Relaxed structures from a DFT study of atomic O adsorbed on Si-terminated C49-TiSi2(021) (axes a < c < b)

They can include metastable forms and reference structures, such as a clean host or a free molecule. Learned potentials proposed many of the starting structures, and made any amorphous part.

A slab (OSi60Ti30), relaxed in rev-vdW-DF2 with the first 50 atoms held:
91
Lattice="11.7086 0 0 -1.6479 11.592 0 0 0 22.5" pbc="T T F"
Si 1.822 2.099 6
Si 10.859 4.418 6
Si 8.188 6.736 6
Si 5.517 9.055 6
Si 2.845 11.373 6
Si 8.806 2.053 6.371
Si 6.135 4.371 6.371
Si 3.464 6.689 6.371
Si 0.793 9.008 6.371
Si 9.83 11.326 6.371
Ti 7.108 0.096 7.026
Ti 4.437 2.414 7.026
Ti 1.766 4.732 7.026
Ti -0.906 7.051 7.026
Ti 8.132 9.369 7.026
Ti 11.299 2.226 7.299
Ti 8.627 4.544 7.299
Ti 5.956 6.863 7.299
Ti 3.285 9.181 7.299
Ti 0.614 11.499 7.299
Si 9.6 0.269 7.954
Si 6.929 2.587 7.954
Si 4.258 4.906 7.954
Si 1.586 7.224 7.954
Si -1.085 9.543 7.954
Si 4.876 0.222 8.325
Si 2.205 2.541 8.325
Si -0.466 4.859 8.325
Si 8.571 7.177 8.325
Si 5.9 9.496 8.325
Si 0.732 0.844 9.162
Si 9.77 3.162 9.162
Si 7.098 5.481 9.162
Si 4.427 7.799 9.162
Si 1.756 10.117 9.162
Si 7.717 0.797 9.533
Si 5.045 3.115 9.533
Si 2.374 5.434 9.533
Si -0.297 7.752 9.533
Si 8.74 10.07 9.533
Ti 3.347 1.158 10.188
Ti 0.676 3.477 10.188
Ti 9.713 5.795 10.188
Ti 7.042 8.114 10.188
Ti 4.371 10.432 10.188
Ti 10.209 0.97 10.46
Ti 7.538 3.289 10.46
Ti 4.866 5.607 10.46
Ti 2.195 7.926 10.46
Ti -0.476 10.244 10.46
Si 5.839 1.346 11.127
Si 3.168 3.654 11.139
Si 0.5 5.969 11.139
Si 9.548 8.289 11.127
Si 6.871 10.614 11.145
Si 1.14 1.322 11.514
Si 10.185 3.633 11.514
Si 7.518 5.955 11.506
Si 4.81 8.241 11.489
Si 2.166 10.6 11.506
Si 8.728 1.931 12.346
Si 6.046 4.261 12.321
Si 3.358 6.567 12.332
Si 0.697 8.904 12.321
Si 9.721 11.231 12.346
Si 7.643 8.758 12.739
Si 4.924 11.118 12.739
Si 3.929 1.825 12.808
Si 1.252 4.141 12.826
Si 10.291 6.465 12.808
Ti 8.583 4.496 13.319
Ti 5.926 6.798 13.331
Ti 3.225 9.142 13.331
Ti 0.572 11.448 13.319
Ti 11.244 2.163 13.354
Ti 6.46 2.055 13.608
Ti 3.798 4.366 13.615
Ti 1.116 6.693 13.615
Ti 10.162 9.003 13.608
Ti 7.422 11.249 13.794
Si 5.682 9.245 14.295
Si 4.805 0.125 14.366
Si 2.139 2.438 14.372
Si -0.558 4.779 14.372
Si 8.484 7.093 14.366
Si 6.231 4.462 14.639
Si 0.869 9.116 14.639
Si 8.884 2.16 14.66
Si 3.542 6.779 14.652
Si 9.925 11.418 14.66
O 6.591 10.292 15.211

A slab (OSi60Ti30), relaxed in rev-vdW-DF2 with the first 50 atoms held:
91
Lattice="11.7086 0 0 -1.6479 11.592 0 0 0 22.5" pbc="T T F"
Si 1.822 2.099 6
Si 10.859 4.418 6
Si 8.188 6.736 6
Si 5.517 9.055 6
Si 2.845 11.373 6
Si 8.806 2.053 6.371
Si 6.135 4.371 6.371
Si 3.464 6.689 6.371
Si 0.793 9.008 6.371
Si 9.83 11.326 6.371
Ti 7.108 0.096 7.026
Ti 4.437 2.414 7.026
Ti 1.766 4.732 7.026
Ti -0.906 7.051 7.026
Ti 8.132 9.369 7.026
Ti 11.299 2.226 7.299
Ti 8.627 4.544 7.299
Ti 5.956 6.863 7.299
Ti 3.285 9.181 7.299
Ti 0.614 11.499 7.299
Si 9.6 0.269 7.954
Si 6.929 2.587 7.954
Si 4.258 4.906 7.954
Si 1.586 7.224 7.954
Si -1.085 9.543 7.954
Si 4.876 0.222 8.325
Si 2.205 2.541 8.325
Si -0.466 4.859 8.325
Si 8.571 7.177 8.325
Si 5.9 9.496 8.325
Si 0.732 0.844 9.162
Si 9.77 3.162 9.162
Si 7.098 5.481 9.162
Si 4.427 7.799 9.162
Si 1.756 10.117 9.162
Si 7.717 0.797 9.533
Si 5.045 3.115 9.533
Si 2.374 5.434 9.533
Si -0.297 7.752 9.533
Si 8.74 10.07 9.533
Ti 3.347 1.158 10.188
Ti 0.676 3.477 10.188
Ti 9.713 5.795 10.188
Ti 7.042 8.114 10.188
Ti 4.371 10.432 10.188
Ti 10.209 0.97 10.46
Ti 7.538 3.289 10.46
Ti 4.866 5.607 10.46
Ti 2.195 7.926 10.46
Ti -0.476 10.244 10.46
Si 5.847 1.341 11.134
Si 3.167 3.658 11.14
Si 0.5 5.976 11.146
Si 9.54 8.291 11.146
Si 6.87 10.606 11.139
Si 1.137 1.314 11.509
Si 10.186 3.628 11.511
Si 7.501 5.958 11.511
Si 4.836 8.266 11.509
Si 2.18 10.606 11.522
Si 8.718 1.927 12.323
Si 6.023 4.266 12.323
Si 3.329 6.59 12.342
Si 0.728 8.933 12.328
Si 9.751 11.178 12.342
Si 3.93 1.841 12.816
Si 1.238 4.154 12.823
Si 10.245 6.408 12.751
Si 7.633 8.765 12.823
Si 4.964 11.105 12.815
Ti 11.257 2.156 13.333
Ti 8.556 4.461 13.31
Ti 5.893 6.812 13.333
Ti 3.27 9.123 13.343
Ti 0.558 11.476 13.343
Ti 6.474 2.063 13.61
Ti 3.769 4.388 13.626
Ti 7.508 11.305 13.626
Ti 0.986 6.76 13.681
Ti 10.249 8.883 13.68
Si -0.602 4.718 14.342
Si 8.45 7.023 14.342
Si 4.832 0.171 14.379
Si 2.12 2.454 14.362
Si 5.825 9.399 14.362
Si 8.903 2.132 14.639
Si 6.2 4.477 14.639
Si 3.474 6.816 14.658
Si 1.068 9.326 14.743
Si 9.954 11.354 14.659
O -0.033 8.056 15
